Relaxed structures from a DFT study of these cases:
- a 2-atom Cu cluster on β-Si3N4(0001) with 6.0 Si-H and 6.0 NH per nm²
- a single Cu adatom on β-Si3N4(0001) with 6.0 Si-H and 6.0 NH per nm²
- a 3-atom Cu cluster on β-Si3N4(0001) with 6.0 Si-H and 6.0 NH per nm²
- a 4-atom Cu cluster on β-Si3N4(0001) with 6.0 Si-H and 6.0 NH per nm²
- a 5-atom Cu cluster on β-Si3N4(0001) with 6.0 Si-H and 6.0 NH per nm²
- a 6-atom Cu cluster on β-Si3N4(0001) with 6.0 Si-H and 6.0 NH per nm²

They can include metastable forms and reference structures, such as a clean host or a free molecule. Learned potentials proposed many of the starting structures, and made any amorphous part.

A slab (Cu6H36N60Si45), relaxed in r2SCAN+rVV10 with the first 60 atoms held:
147
Lattice="13.1581 0 0 -6.5791 11.3953 0 0 0 26.7" pbc="T T F"
H 10.907 0.976 2
H 6.859 1.36 2
H 1.971 1.461 2
H 4.328 4.775 2
H 0.28 5.159 2
H 8.55 5.26 2
H -2.251 8.573 2
H 6.859 8.957 2
H 1.971 9.058 2
H 4.547 1.866 2.36
H -0.658 2.726 2.36
H 9.269 3.005 2.36
H -2.032 5.664 2.36
H 5.922 6.525 2.36
H 2.69 6.803 2.36
H 4.547 9.463 2.36
H -0.657 10.323 2.36
H -3.889 10.601 2.36
N 8.772 0 3.197
Si 10.487 0.212 3.197
Si 7.731 1.379 3.197
Si 1.52 2.207 3.197
N -0.204 2.392 3.197
N 4.609 2.426 3.197
N 8.752 2.779 3.197
N 2.193 3.798 3.197
Si 3.908 4.011 3.197
Si 1.152 5.177 3.197
Si 8.099 6.006 3.197
N -1.97 6.225 3.197
N 6.376 6.19 3.197
N 2.173 6.577 3.197
N -4.386 7.597 3.197
Si -2.672 7.809 3.197
Si 7.731 8.975 3.197
Si 1.52 9.804 3.197
N -0.204 9.989 3.197
N 4.609 10.023 3.197
N -4.406 10.375 3.197
N 4.386 0 4.649
N 10.985 1.02 4.649
N 1.97 1.372 4.649
N 6.782 1.406 4.649
Si 5.059 1.591 4.649
Si -1.152 2.42 4.649
Si 9.251 3.586 4.649
N -2.193 3.798 4.649
N 4.406 4.818 4.649
N 0.203 5.205 4.649
N 8.549 5.171 4.649
Si -1.52 5.39 4.649
Si 5.427 6.218 4.649
Si 2.672 7.384 4.649
N 4.386 7.597 4.649
N -2.173 8.617 4.649
N 1.97 8.969 4.649
N 6.782 9.003 4.649
Si 5.059 9.188 4.649
Si -1.152 10.017 4.649
Si -3.908 11.183 4.649
N 8.773 0.001 6.113
Si 10.488 0.203 6.092
Si 7.738 1.387 6.096
Si 1.509 2.209 6.095
N -0.219 2.385 6.1
N 4.619 2.413 6.104
N 8.757 2.794 6.103
N 2.194 3.796 6.107
Si 3.909 3.997 6.093
Si 1.161 5.182 6.094
Si 8.089 6.011 6.091
N -1.963 6.213 6.102
N 6.361 6.189 6.103
N 2.18 6.59 6.102
N -4.386 7.597 6.116
Si -2.668 7.799 6.096
Si 7.741 8.985 6.094
Si 1.507 9.809 6.095
N -0.22 9.988 6.105
N 4.619 10.012 6.103
N -4.399 10.39 6.105
N 10.965 1.019 7.54
N 1.984 1.391 7.535
N 6.792 1.38 7.535
N 4.382 4.819 7.531
N 0.216 5.183 7.529
N 8.56 5.191 7.54
N -2.202 8.622 7.536
N 1.978 8.989 7.535
N 6.795 8.986 7.535
Si 5.078 1.591 7.57
Si -1.158 2.412 7.567
Si 9.246 3.598 7.569
Si -1.497 5.386 7.564
Si 5.406 6.204 7.558
Si 2.658 7.4 7.567
Si 5.08 9.181 7.561
Si -1.165 10.003 7.569
Si -3.915 11.201 7.569
N 4.386 0.002 7.681
N -2.193 3.798 7.661
N 4.381 7.598 7.669
N -0.143 2.381 8.939
N 8.706 2.738 8.944
N 6.422 6.185 8.943
N -1.966 6.287 8.94
N 2.12 6.541 8.948
N 4.601 10.074 8.949
Si 10.461 0.226 8.983
Si 7.701 1.357 9.012
Si 1.557 2.201 9.009
N 4.61 2.495 8.953
Si 3.896 4.054 9.01
Si 1.118 5.147 9.011
Si 8.118 6.025 8.98
Si -2.671 7.841 9.013
Si 7.7 8.953 9.012
Si 1.553 9.789 9.012
N -0.149 9.96 8.955
N -4.459 10.341 8.954
N 2.195 3.8 9.158
N -4.384 7.598 9.163
N 2.192 11.394 9.164
H 4.574 1.947 9.802
H -0.569 2.736 9.799
H 9.17 2.981 9.822
H -1.887 5.795 9.832
H 5.967 6.492 9.792
H 2.602 6.791 9.801
H 4.536 9.518 9.791
H -0.604 10.288 9.798
H -3.977 10.596 9.806
H 11.022 0.959 10.193
H 1.995 1.399 10.176
H 6.789 1.366 10.175
H 4.373 4.843 10.166
H 8.393 5.102 10.168
H 0.202 5.168 10.17
H -2.203 8.617 10.185
H 2.004 8.991 10.172
H 6.786 8.963 10.173
Cu 9.459 5.146 11.403
Cu 11.052 1.997 11.494
Cu -0.038 2.788 12.251
Cu 9.114 3.005 12.336
Cu -1.935 6.393 12.267
Cu -1.919 4.098 12.439

A slab (Cu6H36N60Si45), relaxed in r2SCAN+rVV10 with the first 60 atoms held:
147
Lattice="13.1581 0 0 -6.5791 11.3953 0 0 0 26.7" pbc="T T F"
H 10.907 0.976 2
H 6.859 1.36 2
H 1.971 1.461 2
H 4.328 4.775 2
H 0.28 5.159 2
H 8.55 5.26 2
H -2.251 8.573 2
H 6.859 8.957 2
H 1.971 9.058 2
H 4.547 1.866 2.36
H -0.658 2.726 2.36
H 9.269 3.005 2.36
H -2.032 5.664 2.36
H 5.922 6.525 2.36
H 2.69 6.803 2.36
H 4.547 9.463 2.36
H -0.657 10.323 2.36
H -3.889 10.601 2.36
N 8.772 0 3.197
Si 10.487 0.212 3.197
Si 7.731 1.379 3.197
Si 1.52 2.207 3.197
N -0.204 2.392 3.197
N 4.609 2.426 3.197
N 8.752 2.779 3.197
N 2.193 3.798 3.197
Si 3.908 4.011 3.197
Si 1.152 5.177 3.197
Si 8.099 6.006 3.197
N -1.97 6.225 3.197
N 6.376 6.19 3.197
N 2.173 6.577 3.197
N -4.386 7.597 3.197
Si -2.672 7.809 3.197
Si 7.731 8.975 3.197
Si 1.52 9.804 3.197
N -0.204 9.989 3.197
N 4.609 10.023 3.197
N -4.406 10.375 3.197
N 4.386 0 4.649
N 10.985 1.02 4.649
N 1.97 1.372 4.649
N 6.782 1.406 4.649
Si 5.059 1.591 4.649
Si -1.152 2.42 4.649
Si 9.251 3.586 4.649
N -2.193 3.798 4.649
N 4.406 4.818 4.649
N 0.203 5.205 4.649
N 8.549 5.171 4.649
Si -1.52 5.39 4.649
Si 5.427 6.218 4.649
Si 2.672 7.384 4.649
N 4.386 7.597 4.649
N -2.173 8.617 4.649
N 1.97 8.969 4.649
N 6.782 9.003 4.649
Si 5.059 9.188 4.649
Si -1.152 10.017 4.649
Si -3.908 11.183 4.649
N 8.772 0.002 6.116
Si 10.49 0.201 6.095
Si 7.741 1.387 6.091
Si 1.509 2.212 6.095
N -0.219 2.393 6.103
N 4.619 2.415 6.096
N 8.757 2.796 6.104
N 2.195 3.8 6.116
Si 3.912 4 6.098
Si 1.16 5.184 6.096
Si 8.087 6.012 6.088
N -1.968 6.209 6.104
N 6.36 6.189 6.101
N 2.181 6.59 6.105
N -4.387 7.598 6.11
Si -2.669 7.798 6.095
Si 7.739 8.986 6.095
Si 1.509 9.809 6.094
N -0.217 9.991 6.102
N 4.618 10.01 6.104
N -4.397 10.388 6.103
N 10.962 1.021 7.534
N 1.98 1.392 7.531
N 6.791 1.401 7.532
N 4.403 4.805 7.548
N 0.211 5.183 7.532
N 8.556 5.187 7.533
N -2.193 8.618 7.532
N 1.983 8.992 7.534
N 6.795 8.987 7.536
Si 5.071 1.581 7.551
Si -1.159 2.405 7.569
Si 9.246 3.602 7.566
Si -1.502 5.388 7.569
Si 5.413 6.206 7.561
Si 2.658 7.403 7.571
Si 5.078 9.186 7.569
Si -1.159 10.001 7.566
Si -3.916 11.203 7.566
N 10.963 3.797 7.679
N 4.383 7.596 7.674
N -2.193 11.391 7.661
N 4.565 2.463 8.926
N 6.444 6.206 8.939
N -0.145 9.973 8.95
Si 10.484 0.248 9.009
Si 7.713 1.343 8.99
Si 1.56 2.195 9.012
N -0.145 2.365 8.951
N 8.698 2.745 8.957
Si 3.889 4.032 9.019
Si 1.119 5.15 9.01
Si 8.144 6.038 8.974
N -1.981 6.287 8.95
N 2.105 6.551 8.952
Si -2.667 7.857 9.013
Si 7.703 8.965 9.013
Si 1.558 9.794 9.011
N 4.606 10.082 8.954
N -4.454 10.351 8.954
N 2.19 3.802 9.144
N 8.777 0.002 9.155
N -4.375 7.615 9.157
H 4.447 1.914 9.777
H -0.602 2.658 9.805
H 9.261 2.91 9.783
H -1.95 5.762 9.815
H 6.009 6.581 9.776
H 2.577 6.805 9.811
H 4.572 9.534 9.805
H -0.604 10.285 9.797
H -3.978 10.615 9.807
H 4.207 5.213 10.053
H 10.948 1.039 10.168
H 6.751 1.272 10.172
H 2.009 1.404 10.173
H 0.203 5.158 10.169
H 8.655 5.211 10.164
H -2.193 8.635 10.173
H 2.004 8.998 10.171
H 6.792 8.969 10.174
Cu 7.367 4.594 11.064
Cu 4.88 4.479 11.23
Cu 6.233 2.456 11.307
Cu 4.293 2.686 12.656
Cu 6.22 4.127 13.036
Cu 4.08 4.982 13.407

A slab (Cu6H36N60Si45), relaxed in r2SCAN+rVV10 with the first 60 atoms held:
147
Lattice="13.1581 0 0 -6.5791 11.3953 0 0 0 26.7" pbc="T T F"
H 10.907 0.976 2
H 6.859 1.36 2
H 1.971 1.461 2
H 4.328 4.775 2
H 0.28 5.159 2
H 8.55 5.26 2
H -2.251 8.573 2
H 6.859 8.957 2
H 1.971 9.058 2
H 4.547 1.866 2.36
H -0.658 2.726 2.36
H 9.269 3.005 2.36
H -2.032 5.664 2.36
H 5.922 6.525 2.36
H 2.69 6.803 2.36
H 4.547 9.463 2.36
H -0.657 10.323 2.36
H -3.889 10.601 2.36
N 8.772 0 3.197
Si 10.487 0.212 3.197
Si 7.731 1.379 3.197
Si 1.52 2.207 3.197
N -0.204 2.392 3.197
N 4.609 2.426 3.197
N 8.752 2.779 3.197
N 2.193 3.798 3.197
Si 3.908 4.011 3.197
Si 1.152 5.177 3.197
Si 8.099 6.006 3.197
N -1.97 6.225 3.197
N 6.376 6.19 3.197
N 2.173 6.577 3.197
N -4.386 7.597 3.197
Si -2.672 7.809 3.197
Si 7.731 8.975 3.197
Si 1.52 9.804 3.197
N -0.204 9.989 3.197
N 4.609 10.023 3.197
N -4.406 10.375 3.197
N 4.386 0 4.649
N 10.985 1.02 4.649
N 1.97 1.372 4.649
N 6.782 1.406 4.649
Si 5.059 1.591 4.649
Si -1.152 2.42 4.649
Si 9.251 3.586 4.649
N -2.193 3.798 4.649
N 4.406 4.818 4.649
N 0.203 5.205 4.649
N 8.549 5.171 4.649
Si -1.52 5.39 4.649
Si 5.427 6.218 4.649
Si 2.672 7.384 4.649
N 4.386 7.597 4.649
N -2.173 8.617 4.649
N 1.97 8.969 4.649
N 6.782 9.003 4.649
Si 5.059 9.188 4.649
Si -1.152 10.017 4.649
Si -3.908 11.183 4.649
N 8.765 0.006 6.112
Si 10.482 0.204 6.094
Si 7.732 1.392 6.114
Si 1.511 2.208 6.097
N -0.216 2.391 6.102
N 4.619 2.412 6.099
N 8.762 2.793 6.097
N 2.192 3.797 6.117
Si 3.908 3.995 6.093
Si 1.162 5.185 6.095
Si 8.082 6.011 6.09
N -1.971 6.209 6.103
N 6.357 6.187 6.106
N 2.183 6.59 6.106
N 8.766 7.594 6.114
Si -2.675 7.798 6.092
Si 7.738 8.986 6.096
Si 1.511 9.811 6.095
N -0.217 9.989 6.104
N 4.616 10.013 6.104
N -4.396 10.387 6.104
N 10.953 1.027 7.534
N 1.977 1.387 7.536
Si 9.267 3.61 7.537
N 4.381 4.817 7.538
N 0.214 5.191 7.534
N 8.554 5.181 7.535
N -2.208 8.614 7.531
N 1.999 8.997 7.53
N 6.793 8.985 7.537
N 6.797 1.437 7.577
Si 5.073 1.584 7.565
Si -1.153 2.398 7.566
Si -1.497 5.394 7.566
Si 5.407 6.204 7.566
Si 2.662 7.405 7.57
Si 5.077 9.189 7.569
Si -1.16 9.986 7.569
Si -3.91 11.199 7.57
N -2.181 3.799 7.667
N 4.386 7.598 7.68
N -2.184 11.386 7.668
N 4.513 2.464 8.92
N -0.146 9.893 8.948
Si 10.468 0.244 9.005
Si 1.558 2.192 9.018
N -0.149 2.358 8.954
N 8.771 2.748 8.963
Si 3.86 4.036 8.993
Si 1.11 5.164 9.017
Si 8.129 6.017 8.989
N 6.428 6.166 8.95
N -1.991 6.281 8.95
N 2.118 6.549 8.955
Si -2.682 7.85 9.012
Si 7.7 8.96 9.016
Si 1.561 9.794 9.008
N 4.603 10.087 8.956
N -4.449 10.341 8.957
N 8.761 0.011 9.144
Si 7.674 1.359 9.095
N 2.169 3.81 9.163
N 8.768 7.6 9.157
H 9.56 2.649 9.601
H 4.455 1.921 9.78
H -0.606 2.655 9.807
H -1.975 5.747 9.81
H 5.982 6.475 9.806
H 2.562 6.837 9.818
H 4.564 9.538 9.805
H -0.606 10.164 9.809
H -3.966 10.6 9.809
H 6.344 0.722 10.027
H 10.923 1.055 10.16
H 2.003 1.399 10.182
H 4.362 4.862 10.186
H 0.188 5.188 10.173
H 8.61 5.241 10.225
H -2.215 8.628 10.177
H 2.029 9.004 10.169
H 6.785 8.968 10.177
Cu 7.716 3.812 10.434
Cu 6.67 1.745 11.094
Cu 5.353 3.86 11.209
Cu 7.141 3.326 12.678
Cu 5.066 2.066 12.761
Cu 7.216 1.085 13.307

A slab (Cu6H36N60Si45), relaxed in r2SCAN+rVV10 with the first 60 atoms held:
147
Lattice="13.1581 0 0 -6.5791 11.3953 0 0 0 26.7" pbc="T T F"
H 10.907 0.976 2
H 6.859 1.36 2
H 1.971 1.461 2
H 4.328 4.775 2
H 0.28 5.159 2
H 8.55 5.26 2
H -2.251 8.573 2
H 6.859 8.957 2
H 1.971 9.058 2
H 4.547 1.866 2.36
H -0.658 2.726 2.36
H 9.269 3.005 2.36
H -2.032 5.664 2.36
H 5.922 6.525 2.36
H 2.69 6.803 2.36
H 4.547 9.463 2.36
H -0.657 10.323 2.36
H -3.889 10.601 2.36
N 8.772 0 3.197
Si 10.487 0.212 3.197
Si 7.731 1.379 3.197
Si 1.52 2.207 3.197
N -0.204 2.392 3.197
N 4.609 2.426 3.197
N 8.752 2.779 3.197
N 2.193 3.798 3.197
Si 3.908 4.011 3.197
Si 1.152 5.177 3.197
Si 8.099 6.006 3.197
N -1.97 6.225 3.197
N 6.376 6.19 3.197
N 2.173 6.577 3.197
N -4.386 7.597 3.197
Si -2.672 7.809 3.197
Si 7.731 8.975 3.197
Si 1.52 9.804 3.197
N -0.204 9.989 3.197
N 4.609 10.023 3.197
N -4.406 10.375 3.197
N 4.386 0 4.649
N 10.985 1.02 4.649
N 1.97 1.372 4.649
N 6.782 1.406 4.649
Si 5.059 1.591 4.649
Si -1.152 2.42 4.649
Si 9.251 3.586 4.649
N -2.193 3.798 4.649
N 4.406 4.818 4.649
N 0.203 5.205 4.649
N 8.549 5.171 4.649
Si -1.52 5.39 4.649
Si 5.427 6.218 4.649
Si 2.672 7.384 4.649
N 4.386 7.597 4.649
N -2.173 8.617 4.649
N 1.97 8.969 4.649
N 6.782 9.003 4.649
Si 5.059 9.188 4.649
Si -1.152 10.017 4.649
Si -3.908 11.183 4.649
Si 10.489 0.201 6.095
Si 7.74 1.387 6.095
Si 1.509 2.211 6.095
N -0.219 2.392 6.104
N 4.617 2.413 6.104
N 8.761 2.792 6.104
N 2.194 3.799 6.117
Si 3.912 4 6.096
Si 1.161 5.184 6.091
Si 8.087 6.008 6.096
N -1.96 6.213 6.103
N 6.36 6.191 6.104
N 2.178 6.591 6.1
N -4.386 7.596 6.116
Si -2.671 7.798 6.09
Si 7.739 8.983 6.095
Si 1.508 9.808 6.093
N -0.218 9.99 6.098
N 4.615 10.009 6.105
N -4.397 10.387 6.103
N 2.192 11.394 6.112
N 10.961 1.021 7.534
N 1.982 1.391 7.532
N 6.794 1.384 7.534
N 4.388 4.816 7.536
N 0.214 5.188 7.537
N 8.563 5.192 7.536
N -2.191 8.62 7.53
N 1.966 8.98 7.538
N 6.794 8.981 7.534
Si 5.08 1.591 7.568
Si -1.162 2.403 7.569
Si 9.242 3.603 7.57
Si -1.504 5.385 7.564
Si 5.419 6.203 7.57
Si 2.669 7.4 7.561
Si 5.08 9.188 7.57
Si -1.167 10.01 7.555
Si -3.918 11.199 7.567
N 4.383 0.002 7.671
N -2.192 3.798 7.674
N 4.387 7.598 7.671
N -1.988 6.292 8.939
N 2.147 6.519 8.938
N -0.15 9.989 8.937
Si 10.48 0.251 9.011
Si 7.701 1.353 9.012
Si 1.56 2.186 9.011
N -0.144 2.365 8.952
N 4.613 2.485 8.956
N 8.702 2.743 8.953
Si 3.91 4.046 9.014
Si 1.157 5.131 8.984
Si 8.138 5.993 9.015
N 6.434 6.169 8.953
Si -2.693 7.845 8.991
Si 7.698 8.95 9.012
Si 1.549 9.812 8.998
N 4.607 10.086 8.954
N -4.46 10.342 8.951
N 8.773 -0.001 9.15
N 2.203 3.784 9.154
N -4.386 7.6 9.159
H 4.592 1.939 9.807
H -0.612 2.623 9.812
H 9.182 2.998 9.806
H -1.944 5.799 9.824
H 5.972 6.467 9.804
H 2.654 6.73 9.794
H 4.584 9.543 9.808
H -0.566 10.386 9.775
H -3.977 10.596 9.803
H -2.297 8.786 10.142
H 2.281 8.944 10.07
H 10.944 1.039 10.171
H 2.001 1.387 10.172
H 6.788 1.355 10.175
H 4.369 4.834 10.176
H 0.181 5.095 10.17
H 8.582 5.196 10.175
H 6.786 8.962 10.172
Cu -1.114 8.303 11.219
Cu 0.324 6.355 11.289
Cu 1.365 8.65 11.316
Cu -0.037 10.099 12.535
Cu 2.331 6.94 12.612
Cu 0.184 7.813 13.094

A slab (Cu6H36N60Si45), relaxed in r2SCAN+rVV10 with the first 60 atoms held:
147
Lattice="13.1581 0 0 -6.5791 11.3953 0 0 0 26.7" pbc="T T F"
H 10.907 0.976 2
H 6.859 1.36 2
H 1.971 1.461 2
H 4.328 4.775 2
H 0.28 5.159 2
H 8.55 5.26 2
H -2.251 8.573 2
H 6.859 8.957 2
H 1.971 9.058 2
H 4.547 1.866 2.36
H -0.658 2.726 2.36
H 9.269 3.005 2.36
H -2.032 5.664 2.36
H 5.922 6.525 2.36
H 2.69 6.803 2.36
H 4.547 9.463 2.36
H -0.657 10.323 2.36
H -3.889 10.601 2.36
N 8.772 0 3.197
Si 10.487 0.212 3.197
Si 7.731 1.379 3.197
Si 1.52 2.207 3.197
N -0.204 2.392 3.197
N 4.609 2.426 3.197
N 8.752 2.779 3.197
N 2.193 3.798 3.197
Si 3.908 4.011 3.197
Si 1.152 5.177 3.197
Si 8.099 6.006 3.197
N -1.97 6.225 3.197
N 6.376 6.19 3.197
N 2.173 6.577 3.197
N -4.386 7.597 3.197
Si -2.672 7.809 3.197
Si 7.731 8.975 3.197
Si 1.52 9.804 3.197
N -0.204 9.989 3.197
N 4.609 10.023 3.197
N -4.406 10.375 3.197
N 4.386 0 4.649
N 10.985 1.02 4.649
N 1.97 1.372 4.649
N 6.782 1.406 4.649
Si 5.059 1.591 4.649
Si -1.152 2.42 4.649
Si 9.251 3.586 4.649
N -2.193 3.798 4.649
N 4.406 4.818 4.649
N 0.203 5.205 4.649
N 8.549 5.171 4.649
Si -1.52 5.39 4.649
Si 5.427 6.218 4.649
Si 2.672 7.384 4.649
N 4.386 7.597 4.649
N -2.173 8.617 4.649
N 1.97 8.969 4.649
N 6.782 9.003 4.649
Si 5.059 9.188 4.649
Si -1.152 10.017 4.649
Si -3.908 11.183 4.649
N 8.771 0.001 6.11
Si 10.486 0.202 6.09
Si 7.737 1.389 6.098
Si 1.507 2.208 6.098
N -0.22 2.391 6.105
N 4.618 2.412 6.105
N 8.759 2.793 6.105
N 2.192 3.797 6.109
Si 3.909 3.995 6.094
Si 1.161 5.182 6.09
Si 8.089 6.011 6.09
N -1.961 6.212 6.106
N 6.362 6.187 6.101
N 2.177 6.591 6.101
N -4.385 7.597 6.111
Si -2.666 7.799 6.098
Si 7.743 8.985 6.094
Si 1.506 9.81 6.094
N -0.221 9.989 6.105
N 4.618 10.013 6.101
N -4.398 10.391 6.105
N 10.961 1.019 7.533
N 1.982 1.394 7.54
N 6.795 1.385 7.54
N 4.378 4.815 7.535
N 0.216 5.185 7.533
N 8.56 5.192 7.533
N -2.198 8.617 7.54
N 1.981 8.995 7.535
N 6.799 8.982 7.535
Si 5.079 1.589 7.572
Si -1.161 2.408 7.574
Si 9.245 3.6 7.574
Si -1.505 5.387 7.574
Si 5.405 6.201 7.554
Si 2.667 7.412 7.554
Si 5.085 9.178 7.554
Si -1.164 10.001 7.572
Si -3.916 11.201 7.572
N 4.386 0 7.681
N -2.193 3.799 7.666
N 4.386 7.597 7.652
N 6.413 6.186 8.939
N 2.15 6.546 8.939
N 4.594 10.058 8.939
Si 10.471 0.216 8.977
Si 7.702 1.364 9.021
Si 1.546 2.19 9.021
N -0.156 2.363 8.959
N 4.603 2.489 8.955
N 8.703 2.752 8.959
Si 3.9 4.049 9.015
Si 1.156 5.162 8.977
Si 8.109 6.017 8.977
N -1.969 6.281 8.959
Si -2.67 7.841 9.021
Si 7.702 8.95 9.016
Si 1.556 9.792 9.015
N -0.146 9.963 8.955
N -4.458 10.339 8.955
N 8.776 0.005 9.175
N 2.187 3.8 9.175
N 8.774 7.591 9.175
H 4.577 1.944 9.807
H -0.611 2.628 9.835
H 9.16 3.015 9.835
H -1.971 5.754 9.835
H 5.958 6.473 9.795
H 2.626 6.798 9.795
H 4.573 9.52 9.795
H -0.605 10.258 9.807
H -3.972 10.589 9.807
H 11.113 0.949 10.14
H 8.425 5.096 10.14
H 0.201 5.351 10.14
H 2.002 1.394 10.178
H 6.785 1.368 10.178
H 4.37 4.838 10.173
H -2.208 8.634 10.178
H 2.005 8.991 10.173
H 6.783 8.963 10.173
Cu 10.351 1.501 11.503
Cu 0.098 4.418 11.505
Cu 9.279 5.475 11.508
Cu -1.211 2.852 12.541
Cu 9.651 3.416 12.544
Cu -1.87 5.122 12.546

A slab (Cu6H36N60Si45), relaxed in r2SCAN+rVV10 with the first 60 atoms held:
147
Lattice="13.1581 0 0 -6.5791 11.3953 0 0 0 26.7" pbc="T T F"
H 10.907 0.976 2
H 6.859 1.36 2
H 1.971 1.461 2
H 4.328 4.775 2
H 0.28 5.159 2
H 8.55 5.26 2
H -2.251 8.573 2
H 6.859 8.957 2
H 1.971 9.058 2
H 4.547 1.866 2.36
H -0.658 2.726 2.36
H 9.269 3.005 2.36
H -2.032 5.664 2.36
H 5.922 6.525 2.36
H 2.69 6.803 2.36
H 4.547 9.463 2.36
H -0.657 10.323 2.36
H -3.889 10.601 2.36
N 8.772 0 3.197
Si 10.487 0.212 3.197
Si 7.731 1.379 3.197
Si 1.52 2.207 3.197
N -0.204 2.392 3.197
N 4.609 2.426 3.197
N 8.752 2.779 3.197
N 2.193 3.798 3.197
Si 3.908 4.011 3.197
Si 1.152 5.177 3.197
Si 8.099 6.006 3.197
N -1.97 6.225 3.197
N 6.376 6.19 3.197
N 2.173 6.577 3.197
N -4.386 7.597 3.197
Si -2.672 7.809 3.197
Si 7.731 8.975 3.197
Si 1.52 9.804 3.197
N -0.204 9.989 3.197
N 4.609 10.023 3.197
N -4.406 10.375 3.197
N 4.386 0 4.649
N 10.985 1.02 4.649
N 1.97 1.372 4.649
N 6.782 1.406 4.649
Si 5.059 1.591 4.649
Si -1.152 2.42 4.649
Si 9.251 3.586 4.649
N -2.193 3.798 4.649
N 4.406 4.818 4.649
N 0.203 5.205 4.649
N 8.549 5.171 4.649
Si -1.52 5.39 4.649
Si 5.427 6.218 4.649
Si 2.672 7.384 4.649
N 4.386 7.597 4.649
N -2.173 8.617 4.649
N 1.97 8.969 4.649
N 6.782 9.003 4.649
Si 5.059 9.188 4.649
Si -1.152 10.017 4.649
Si -3.908 11.183 4.649
N 8.772 0.001 6.108
Si 10.487 0.2 6.094
Si 7.737 1.386 6.097
Si 1.51 2.214 6.091
N -0.218 2.391 6.103
N 4.616 2.414 6.105
N 8.756 2.795 6.104
N 2.194 3.799 6.111
Si 3.912 4 6.097
Si 1.162 5.186 6.095
Si 8.086 6.009 6.096
N -1.964 6.21 6.103
N 6.36 6.189 6.105
N 2.182 6.591 6.105
N 8.77 7.596 6.126
Si -2.67 7.796 6.087
Si 7.739 8.986 6.095
Si 1.51 9.809 6.096
N -0.217 9.988 6.101
N 4.619 10.01 6.104
N -4.404 10.392 6.101
N 10.962 1.019 7.532
N 1.981 1.394 7.537
N 6.793 1.387 7.535
N 4.383 4.819 7.539
N 0.215 5.183 7.534
N 8.565 5.195 7.54
N -2.2 8.622 7.517
N 1.988 8.992 7.535
N 6.793 8.977 7.535
Si 5.078 1.59 7.572
Si -1.169 2.402 7.561
Si 9.24 3.599 7.57
Si -1.501 5.381 7.563
Si 5.416 6.203 7.57
Si 2.662 7.405 7.571
Si 5.074 9.187 7.571
Si -1.16 10.009 7.566
Si -3.911 11.2 7.564
N 4.384 0.002 7.659
N 10.962 3.796 7.67
N 4.386 7.596 7.682
N -0.153 2.376 8.947
N -1.981 6.28 8.944
N -0.15 9.968 8.944
N -4.451 10.339 8.941
Si 10.473 0.254 9.011
Si 7.696 1.346 9.017
Si 1.545 2.226 8.982
N 4.604 2.485 8.959
N 8.698 2.742 8.952
Si 3.906 4.047 9.018
Si 1.12 5.156 9.013
Si 8.137 5.977 9.019
N 6.438 6.169 8.954
N 2.115 6.548 8.955
Si -2.644 7.852 8.991
Si 7.691 8.975 9.012
Si 1.549 9.797 9.012
N 4.611 10.091 8.954
N 8.773 -0.001 9.156
N 2.195 3.804 9.162
N -4.377 7.603 9.239
H 4.668 1.956 9.829
H -0.608 2.687 9.796
H 9.188 2.985 9.803
H -1.976 5.761 9.812
H 5.977 6.465 9.806
H 2.584 6.812 9.812
H 4.569 9.542 9.803
H -0.604 10.214 9.825
H -3.925 10.537 9.799
H -2.104 8.657 10.133
H 10.949 1.044 10.166
H 1.909 1.4 10.203
H 6.783 1.363 10.179
H 4.372 4.834 10.179
H 0.204 5.163 10.173
H 8.582 5.184 10.184
H 1.989 8.995 10.181
H 6.769 8.963 10.173
Cu 3.037 0.818 11.329
Cu -4.212 8.103 11.318
Cu -2.057 8.715 12.048
Cu -1.716 11.064 12.114
Cu 0.067 9.605 12.311
Cu -3.866 10.132 12.395
